Relaxed structures from a DFT study of the reaction Si2H6(g) + H* → SiH3* + SiH4(g) (exchange with a surface group; the molecule's Si atom gives one of its own H atoms to the leaving group, and takes the surface's) at a surface Si atom on H-covered Si(111)

They can include metastable forms and reference structures, such as a clean host or a free molecule. Learned potentials proposed many of the starting structures, and made any amorphous part.

A slab (H24Si74), relaxed in r2SCAN+rVV10 with the first 27 atoms held:
98
Lattice="11.5311 0 0 -5.7655 9.9862 0 0 0 32.5" pbc="T T F"
H 0 0 6
H 3.844 0 6
H 7.687 0 6
H -1.922 3.329 6
H 1.922 3.329 6
H 5.765 3.329 6
H -3.844 6.657 6
H 0 6.657 6
H 3.844 6.657 6
Si 0 0 7.49
Si 3.844 0 7.49
Si 7.687 0 7.49
Si -1.922 3.329 7.49
Si 1.922 3.329 7.49
Si 5.765 3.329 7.49
Si -3.844 6.657 7.49
Si 0 6.657 7.49
Si 3.844 6.657 7.49
Si 0 2.219 8.275
Si 3.844 2.219 8.275
Si 7.687 2.219 8.275
Si -1.922 5.548 8.275
Si 1.922 5.548 8.275
Si 5.766 5.548 8.275
Si -3.844 8.877 8.275
Si 0 8.877 8.275
Si 3.844 8.877 8.275
Si 0 2.219 10.624
Si 3.845 2.219 10.624
Si 7.688 2.219 10.624
Si -1.921 5.548 10.624
Si 1.922 5.548 10.624
Si 5.766 5.548 10.624
Si -3.843 8.876 10.623
Si 0.001 8.877 10.624
Si 3.844 8.876 10.624
Si 1.923 1.109 11.408
Si 5.767 1.109 11.411
Si 9.61 1.109 11.41
Si 0.001 4.438 11.411
Si 3.845 4.438 11.411
Si 7.688 4.438 11.41
Si -1.921 7.767 11.409
Si 1.923 7.766 11.411
Si 5.767 7.767 11.409
Si 1.923 1.108 13.76
Si 5.768 1.109 13.764
Si 9.611 1.109 13.763
Si 0.001 4.439 13.765
Si 3.846 4.437 13.764
Si 7.689 4.437 13.763
Si -1.92 7.767 13.762
Si 1.923 7.767 13.765
Si 5.768 7.767 13.761
Si 0.003 -0.001 14.548
Si 3.845 0 14.547
Si -1.92 3.328 14.549
Si 1.924 3.326 14.547
Si -3.841 6.657 14.549
Si 3.848 6.657 14.547
Si 5.768 3.328 14.551
Si 0.001 6.658 14.552
Si 1.924 9.985 14.551
Si 3.845 0 16.898
Si -1.92 3.327 16.9
Si 1.924 3.322 16.899
Si 5.768 3.327 16.904
Si -3.84 6.657 16.901
Si -0.003 6.66 16.906
Si 3.852 6.659 16.899
Si -5.762 9.985 16.899
Si 1.925 9.985 16.904
Si 1.926 5.545 17.638
Si 0.001 2.217 17.664
Si 3.847 2.217 17.666
Si 7.691 2.218 17.666
Si -1.921 5.544 17.666
Si 5.771 5.546 17.665
Si -3.84 8.875 17.663
Si 0.001 8.88 17.667
Si 3.848 8.876 17.665
H 1.932 5.538 19.134
H -0.001 2.214 19.159
H 3.845 2.212 19.161
H 7.693 2.218 19.161
H -1.926 5.539 19.162
H 5.775 5.551 19.16
H -3.839 8.877 19.159
H -0.008 8.892 19.161
H 3.857 8.878 19.161
H -0.005 6.49 20.894
H 2.091 7.674 20.877
H 1.682 3.542 21.019
H 3.775 4.732 21.052
Si 1.289 6.657 21.604
Si 2.447 4.614 21.706
H 1.01 7.169 22.97
H 2.657 4.206 23.119

A slab (H24Si74), relaxed in r2SCAN+rVV10 with the first 27 atoms held:
98
Lattice="11.5311 0 0 -5.7655 9.9862 0 0 0 32.5" pbc="T T F"
H 0 0 6
H 3.844 0 6
H 7.687 0 6
H -1.922 3.329 6
H 1.922 3.329 6
H 5.765 3.329 6
H -3.844 6.657 6
H 0 6.657 6
H 3.844 6.657 6
Si 0 0 7.49
Si 3.844 0 7.49
Si 7.687 0 7.49
Si -1.922 3.329 7.49
Si 1.922 3.329 7.49
Si 5.765 3.329 7.49
Si -3.844 6.657 7.49
Si 0 6.657 7.49
Si 3.844 6.657 7.49
Si 0 2.219 8.275
Si 3.844 2.219 8.275
Si 7.687 2.219 8.275
Si -1.922 5.548 8.275
Si 1.922 5.548 8.275
Si 5.766 5.548 8.275
Si -3.844 8.877 8.275
Si 0 8.877 8.275
Si 3.844 8.877 8.275
Si 0 2.219 10.624
Si 3.845 2.219 10.624
Si 7.688 2.22 10.625
Si -1.922 5.549 10.625
Si 1.923 5.55 10.624
Si 5.766 5.549 10.624
Si -3.843 8.878 10.623
Si 0 8.878 10.625
Si 3.845 8.877 10.624
Si 1.923 1.109 11.409
Si 5.767 1.11 11.41
Si 9.61 1.11 11.411
Si 0.001 4.439 11.409
Si 3.845 4.438 11.41
Si 7.688 4.439 11.41
Si -1.921 7.768 11.409
Si 1.923 7.769 11.41
Si 5.767 7.768 11.409
Si 1.923 1.111 13.762
Si 5.767 1.11 13.763
Si 9.61 1.11 13.764
Si 0 4.439 13.762
Si 3.846 4.44 13.761
Si 7.688 4.439 13.764
Si -1.922 7.77 13.762
Si 1.923 7.77 13.762
Si 5.77 7.771 13.761
Si -1.92 3.329 14.55
Si 1.923 3.329 14.547
Si 0 6.66 14.545
Si 3.848 6.659 14.544
Si 0.002 0.002 14.551
Si 3.845 0.002 14.551
Si 7.689 0.002 14.551
Si 5.767 3.33 14.551
Si -3.842 6.658 14.552
Si 0.002 0.002 16.904
Si 3.846 0.002 16.904
Si 7.69 0.001 16.905
Si -1.92 3.331 16.901
Si 1.924 3.329 16.898
Si 5.767 3.33 16.903
Si -3.841 6.658 16.906
Si -0.001 6.66 16.896
Si 3.849 6.661 16.894
Si 1.926 5.552 17.644
Si 0.002 2.222 17.665
Si 3.846 2.222 17.667
Si 7.69 2.221 17.666
Si -1.917 5.549 17.667
Si 5.767 5.549 17.666
Si -3.841 8.878 17.667
Si 0.003 8.876 17.667
Si 3.847 8.877 17.667
H 1.93 5.562 19.138
H 0.004 2.222 19.16
H 3.839 2.226 19.163
H 7.692 2.225 19.162
H -1.913 5.548 19.164
H 5.76 5.549 19.162
H -3.842 8.879 19.163
H 0.003 8.87 19.162
H 3.845 8.868 19.163
H 0.726 4.517 21.325
H 3.091 4.968 21.504
H 1.515 6.792 21.516
Si 1.744 5.394 21.963
Si 1.595 5.253 24.29
H 1.831 3.858 24.743
H 0.249 5.675 24.753
H 2.609 6.134 24.922

A slab (H20Si73), relaxed in r2SCAN+rVV10 with the first 27 atoms held:
93
Lattice="11.5311 0 0 -5.7655 9.9862 0 0 0 32.5" pbc="T T F"
H 0 0 6
H 3.844 0 6
H 7.687 0 6
H -1.922 3.329 6
H 1.922 3.329 6
H 5.765 3.329 6
H -3.844 6.657 6
H 0 6.657 6
H 3.844 6.657 6
Si 0 0 7.49
Si 3.844 0 7.49
Si 7.687 0 7.49
Si -1.922 3.329 7.49
Si 1.922 3.329 7.49
Si 5.765 3.329 7.49
Si -3.844 6.657 7.49
Si 0 6.657 7.49
Si 3.844 6.657 7.49
Si 0 2.219 8.275
Si 3.844 2.219 8.275
Si 7.687 2.219 8.275
Si -1.922 5.548 8.275
Si 1.922 5.548 8.275
Si 5.766 5.548 8.275
Si -3.844 8.877 8.275
Si 0 8.877 8.275
Si 3.844 8.877 8.275
Si 0 2.219 10.624
Si 3.844 2.219 10.624
Si 7.688 2.219 10.624
Si -1.921 5.547 10.624
Si 1.922 5.548 10.625
Si 5.766 5.547 10.624
Si -3.843 8.876 10.623
Si 0.001 8.877 10.624
Si 3.844 8.877 10.624
Si 1.922 1.109 11.409
Si 5.767 1.109 11.411
Si 9.61 1.109 11.411
Si 0.001 4.438 11.411
Si 3.845 4.438 11.411
Si 7.688 4.437 11.411
Si -1.921 7.767 11.409
Si 1.923 7.766 11.411
Si 5.766 7.767 11.409
Si 1.923 1.108 13.761
Si 5.767 1.109 13.764
Si 9.61 1.109 13.764
Si 0.001 4.438 13.764
Si 3.845 4.437 13.764
Si 7.689 4.437 13.764
Si -1.921 7.766 13.761
Si 1.923 7.766 13.764
Si 5.767 7.766 13.761
Si 1.924 3.326 14.549
Si -3.842 6.657 14.547
Si 0.001 6.657 14.549
Si 3.847 6.657 14.549
Si -5.764 9.985 14.547
Si -1.92 9.985 14.547
Si -1.92 3.328 14.552
Si 5.767 3.328 14.552
Si 1.924 9.985 14.552
Si -1.919 3.327 16.904
Si 1.924 3.329 16.9
Si 5.768 3.328 16.905
Si -3.842 6.657 16.898
Si 0.004 6.656 16.902
Si 3.844 6.655 16.9
Si -5.763 9.984 16.898
Si -1.92 9.985 16.898
Si 1.924 9.985 16.905
Si 0.004 2.216 17.664
Si 3.845 2.216 17.664
Si 7.69 2.218 17.667
Si -1.92 5.547 17.664
Si 1.924 5.546 17.676
Si 5.769 5.548 17.664
Si -3.841 8.875 17.661
Si 0.001 8.875 17.664
Si 3.848 8.875 17.664
H 0.003 2.208 19.159
H 3.845 2.208 19.16
H 7.691 2.217 19.162
H -1.926 5.551 19.16
H 5.777 5.553 19.16
H -3.84 8.875 19.157
H -0.005 8.88 19.16
H 3.854 8.878 19.16
Si 1.935 5.532 20.017
H 0.748 4.801 20.53
H 3.163 4.858 20.513
H 1.906 6.922 20.543
